Relaxed surfaces of Hf3Pt2O10 (C2/m)

Miller indices refer to the conventional cell with roughly a = 24.6 Å, b = 3.2 Å, c = 4.7 Å, beta = 91.7°. A slab's termination, or an adsorbate's site, needn't be the most stable one. Unless it was free, the lattice is the bulk crystal's, which may come from another functional.

A (001) slab (9 Hf, 30 O and 6 Pt atoms), relaxed in r2SCAN with the first 18 atoms held:
45
Lattice="3.1941 0 0 1.5971 12.1086 0 0 0 28.9467" pbc="T T F"
O 1.597 11.048 11.936
O 1.597 1.405 12.294
O 1.597 6.319 12.256
O 3.194 8.765 12.721
Pt 3.194 5.296 13.028
Hf 3.194 0.522 13.296
Pt 1.597 7.857 13.564
O 1.597 4.387 13.872
O 3.194 6.834 14.337
O 3.194 11.747 14.299
O 3.194 2.105 14.657
O 1.597 9.3 14.965
Hf 1.597 3.097 15.535
Hf 3.194 10.316 15.814
O 3.194 4.114 16.383
O 1.597 11.309 16.691
O 1.597 1.666 17.05
O 1.597 6.58 17.011
O 1.597 0.857 7.462
O 1.597 6.006 7.562
O 3.194 8.481 8.114
Pt 3.194 4.976 8.321
Hf 3.194 0.368 8.508
Pt 1.597 7.58 8.873
O 1.597 3.965 9.01
O 3.194 11.381 9.475
O 3.194 6.522 9.598
O 3.194 1.832 9.886
O 1.597 8.986 10.288
Hf 1.597 2.826 10.799
Hf 3.194 10.067 11.014
O 3.194 3.857 11.596
O 3.194 9.053 17.518
Pt 3.194 5.577 17.779
Hf 3.194 0.81 18.062
Pt 1.597 8.127 18.35
O 1.597 4.675 18.643
O 3.194 7.087 19.104
O 3.194 11.983 19.053
O 3.194 2.24 19.492
O 1.597 9.454 19.804
Hf 1.597 3.5 20.268
Hf 3.194 10.678 20.553
O 3.194 4.126 21.226
O 1.597 11.257 21.555

A (40-1) slab (9 Hf, 30 O and 6 Pt atoms), relaxed in r2SCAN:
45
Lattice="3.1941 0 0 1.5971 14.9904 0 0 0 26.2527" pbc="T T F"
O 3.194 11.597 7.531
O 1.597 13.843 8.099
Pt 1.597 0.026 8.271
O 3.194 1.318 8.336
O 3.194 4.686 8.539
Hf 1.597 11.725 8.659
O 1.597 9.625 8.954
O 1.597 7.106 9.271
Hf 3.194 8.399 9.432
Hf 1.597 4.998 9.641
O 3.194 12.047 10.108
O 1.597 0.44 10.219
Pt 3.194 1.714 10.31
O 1.597 2.919 10.296
O 3.194 5.359 11.094
O 3.194 8.773 11.345
Pt 3.194 12.291 12.083
O 1.597 13.57 12.146
O 1.597 11.04 12.184
O 3.194 1.943 12.303
Hf 1.597 9.01 12.719
O 1.597 6.993 12.947
Hf 3.194 5.631 13.126
O 1.597 4.27 13.305
Hf 1.597 2.252 13.534
O 3.194 9.319 13.95
O 1.597 0.223 14.069
O 3.194 12.683 14.107
Pt 1.597 13.962 14.169
O 3.194 2.489 14.908
O 3.194 5.904 15.159
Pt 3.194 9.549 15.943
O 1.597 8.344 15.956
O 1.597 10.822 16.033
O 1.597 14.206 16.145
Hf 1.597 6.265 16.612
Hf 3.194 2.864 16.821
O 1.597 4.157 16.982
O 1.597 1.638 17.299
Hf 3.194 14.528 17.593
O 3.194 6.576 17.713
O 3.194 9.945 17.917
Pt 1.597 11.237 17.982
O 3.194 12.41 18.154
O 1.597 14.656 18.722

A (201) slab (9 Hf, 30 O and 6 Pt atoms), relaxed in r2SCAN with the first 20 atoms held:
45
Lattice="3.1941 0 0 1.5971 13.2523 0 0 0 28.586" pbc="T T F"
O 1.597 6.315 11.845
O 3.194 12.115 11.804
Hf 1.597 2.644 11.933
O 1.597 9.665 12.248
O 3.194 3.885 12.396
Hf 3.194 5.851 13.098
O 3.194 7.817 13.8
O 1.597 2.036 13.947
Hf 1.597 9.058 14.263
O 1.597 5.386 14.35
O 1.597 12.838 14.391
O 3.194 10.311 14.69
Pt 3.194 1.491 15.061
Pt 3.194 12.16 15.48
O 3.194 3.341 15.851
O 1.597 0.813 16.15
O 1.597 8.266 16.19
Hf 1.597 4.594 16.278
O 1.597 11.615 16.593
O 3.194 5.835 16.741
O 1.597 4.006 7.54
Hf 3.194 4.011 8.691
O 3.194 6.006 9.225
O 1.597 0.272 9.709
O 1.597 10.941 10.037
O 1.597 3.534 10.06
Hf 1.597 7.106 10.052
O 3.194 8.354 10.214
Pt 1.597 12.877 10.728
Pt 3.194 10.266 11.121
O 3.194 1.42 11.581
Hf 3.194 7.83 17.467
O 1.597 4.021 18.316
O 3.194 9.742 18.392
O 3.194 12.33 18.378
O 3.194 1.544 18.567
Hf 1.597 11.172 18.574
O 1.597 7.304 18.699
Pt 3.194 3.352 19.402
Pt 1.597 0.667 19.476
O 1.597 12.809 20.178
O 3.194 5.112 20.334
O 1.597 2.523 20.409
Hf 1.597 6.517 20.561
O 3.194 7.434 21.283
